Relaxed crystal structures

LaMoN3 (R3c), relaxed in r2SCAN:
{"group": "R3c", "cell": {"a": 5.693, "c": 14.032}, "sites": [["La", "6a", 0, 0, 0.26], ["Mo", "6a", 0, 0, 0.013], ["N", "18b", 0.5519, -0.0017, 0.2372]]}

LaMoN3 (R3c), relaxed in PBEsol:
{"group": "R3c", "cell": {"a": 5.651, "c": 13.779}, "sites": [["La", "6a", 0, 0, 0.26], ["Mo", "6a", 0, 0, 0.0125], ["N", "18b", 0.5544, 0.0009, 0.2398]]}

NdMoN3 (R3c), relaxed in r2SCAN:
{"group": "R3c", "cell": {"a": 5.658, "c": 13.87}, "sites": [["Nd", "6a", 0, 0, 0.262], ["Mo", "6a", 0, 0, 0.0141], ["N", "18b", 0.5639, -0.0015, 0.2385]]}

NdMoN3 (R-3c), relaxed in r2SCAN:
{"group": "R-3c", "cell": {"a": 5.63, "c": 13.501}, "sites": [["Nd", "6a", 0, 0, 0.25], ["Mo", "6b", 0, 0, 0], ["N", "18e", 0.5614, 0, 0.25]]}

LaMoN3 (R-3c), relaxed in r2SCAN:
{"group": "R-3c", "cell": {"a": 5.654, "c": 13.685}, "sites": [["La", "6a", 0, 0, 0.25], ["Mo", "6b", 0, 0, 0], ["N", "18e", 0.5491, 0, 0.25]]}

LiMo2N3 (P6322), relaxed in r2SCAN:
{"group": "P6_322", "cell": {"a": 4.974, "c": 10.748}, "sites": [["Li", "2b", 0, 0, 0.25], ["Li", "2d", "1/3", "2/3", 0.75], ["Mo", "2a", 0, 0, 0], ["Mo", "4f", "1/3", "2/3", -0.0051], ["Mo", "2c", "1/3", "2/3", 0.25], ["N", "12i", 0.3315, -0.0096, 0.12]]}

Mo2N3 (P6322), relaxed in r2SCAN:
{"group": "P6_322", "cell": {"a": 4.967, "c": 10.277}, "sites": [["Mo", "2a", 0, 0, 0], ["Mo", "4f", "1/3", "2/3", -0.0139], ["Mo", "2c", "1/3", "2/3", 0.25], ["N", "12i", 0.323, -0.0241, 0.1225]]}

Li5Mo7N12 (C2/m), relaxed in r2SCAN:
{"group": "C2/m", "cell": {"a": 4.989, "b": 8.641, "c": 10.682, "beta": 98.95}, "sites": [["Mo", "2a", 0, 0, 0], ["Li", "4g", 0, 0.3333, 0], ["Li", "2d", 0, 0.5, 0.5], ["Li", "4h", 0, 0.1684, 0.5], ["Mo", "4i", 0.0858, 0, 0.2577], ["Mo", "8j", 0.0836, 0.3334, 0.2511], ["N", "4i", 0.7207, 0, 0.1278], ["N", "8j", 0.2035, 0.1609, 0.1278], ["N", "4i", 0.7863, 0, 0.3675], ["N", "8j", 0.2904, 0.168, 0.3674]]}

Na3Mo8N12 (C2/m), relaxed in r2SCAN:
{"group": "C2/m", "cell": {"a": 5.005, "b": 8.67, "c": 11.404, "beta": 98.42}, "sites": [["Mo", "4g", 0, 0.3333, 0], ["Na", "2d", 0, 0.5, 0.5], ["Na", "4h", 0, 0.1661, 0.5], ["Mo", "4i", 0.0787, 0, 0.2359], ["Mo", "8j", 0.0811, 0.3333, 0.2432], ["N", "4i", 0.7033, 0, 0.1238], ["N", "8j", 0.2103, 0.169, 0.1238], ["N", "4i", 0.7843, 0, 0.3477], ["N", "8j", 0.2817, 0.1658, 0.3478]]}

Li5Mo7N12 (Pm), relaxed in r2SCAN:
{"group": "Pm", "cell": {"a": 4.987, "b": 8.654, "c": 5.467, "beta": 108.02}, "sites": [["Mo", "1a", 0, 0, 0], ["Mo", "2c", -0.005, 0.3338, 0.0059], ["Mo", "1b", 0.493, 0.5, 0.0107], ["Mo", "2c", 0.5077, 0.17, 0.0101], ["Mo", "1a", 0.1767, 0, 0.5314], ["Li", "2c", 0.1679, 0.3534, 0.519], ["Li", "1b", 0.6701, 0.5, 0.5253], ["Li", "2c", 0.667, 0.1924, 0.517], ["N", "1a", 0.768, 0, 0.2578], ["N", "2c", 0.7471, 0.3325, 0.2462], ["N", "1b", 0.24, 0.5, 0.2451], ["N", "2c", 0.248, 0.1598, 0.2551], ["N", "1a", 0.5803, 0, 0.7585], ["N", "2c", 0.5843, 0.3341, 0.7729], ["N", "1b", 0.0799, 0.5, 0.7718], ["N", "2c", 0.0852, 0.165, 0.753]]}

Li5Mo7N12 (Cmc21), relaxed in r2SCAN:
{"group": "Cmc2_1", "cell": {"a": 8.656, "b": 4.998, "c": 20.777}, "sites": [["Mo", "4a", 0, 0.3334, -0.001], ["Mo", "8b", 0.3333, 0.3333, 0.0013], ["Mo", "4a", 0, 0.3332, 0.1294], ["Mo", "4a", 0, -0.0028, 0.2486], ["Mo", "8b", 0.332, 0.0013, 0.2486], ["Li", "8b", 0.3333, 0.3332, 0.1266], ["Li", "4a", 0, 0.3314, 0.3757], ["Li", "8b", 0.3324, 0.3341, 0.3761], ["N", "4a", 0, -0.0028, 0.942], ["N", "8b", 0.3319, 0.0016, 0.942], ["N", "4a", 0, 0.012, 0.064], ["N", "8b", 0.3393, 0.994, 0.064], ["N", "4a", 0, 0.6643, 0.1862], ["N", "8b", 0.3345, 0.6678, 0.1862], ["N", "4a", 0, 0.6666, 0.3075], ["N", "8b", 0.3334, 0.6668, 0.3074]]}
